Relaxed structures: I41/amd YSi2(001) on Fm-3m Ir(100)

1 cell of YSi2(001) on 2 of Ir(100), with [100] along [001]; the film is strained by −3.0% and −3.0% in the plane and +4.0% along its normal. The learned potential PET-MAD placed the film on the substrate, for up to three pairs of terminations. DFT then relaxed up to 6 Å on each side of the interface, with the rest of the substrate held and the rest of the film rigid, and the same atoms of each slab alone.

The interface (14 Ir, 8 Si and 4 Y atoms), relaxed in r2SCAN+rVV10:
26
Lattice="2.71 2.71 0 -2.71 2.71 0 0 0 40.32" pbc="T T F"
Ir -2.705 2.704 7.072
Ir 0.005 2.704 7.072
Ir -1.352 4.062 8.896
Ir 1.358 4.062 8.896
Ir -2.709 2.709 10.824
Ir 0.001 2.709 10.824
Ir -1.355 1.355 12.756
Ir 1.355 1.355 12.756
Ir 0 0 14.687
Ir 0 2.71 14.684
Ir 1.355 1.355 16.541
Ir -1.355 1.355 16.574
Ir 0 2.711 18.507
Ir 0.001 0.001 18.576
Si 1.356 1.356 19.881
Y -1.354 1.356 21.088
Si 1.357 1.357 22.261
Si 0.002 0.003 23.592
Y 0.003 2.714 24.837
Si 0.002 0.004 26.042
Si -1.347 1.365 27.386
Y 1.363 1.366 28.536
Si -1.347 1.364 29.743
Si 0.001 2.723 31.06
Y 0.003 0.008 32.233
Si 0 2.715 33.371

The strained slab of I41/amd YSi2(001) alone (8 Si and 4 Y atoms), relaxed in r2SCAN+rVV10:
12
Lattice="2.71 2.71 0 -2.71 2.71 0 0 0 26.88" pbc="T T F"
Si 1.36 1.361 6.702
Y -1.351 1.361 7.833
Si 1.359 1.362 8.998
Si -2.704 2.715 10.343
Y 0.006 2.716 11.58
Si 0.005 0.006 12.765
Si -1.344 1.368 14.109
Y 1.366 1.368 15.259
Si -1.344 1.366 16.465
Si 0.004 2.726 17.783
Y 0.006 0.011 18.956
Si 0.003 2.717 20.094
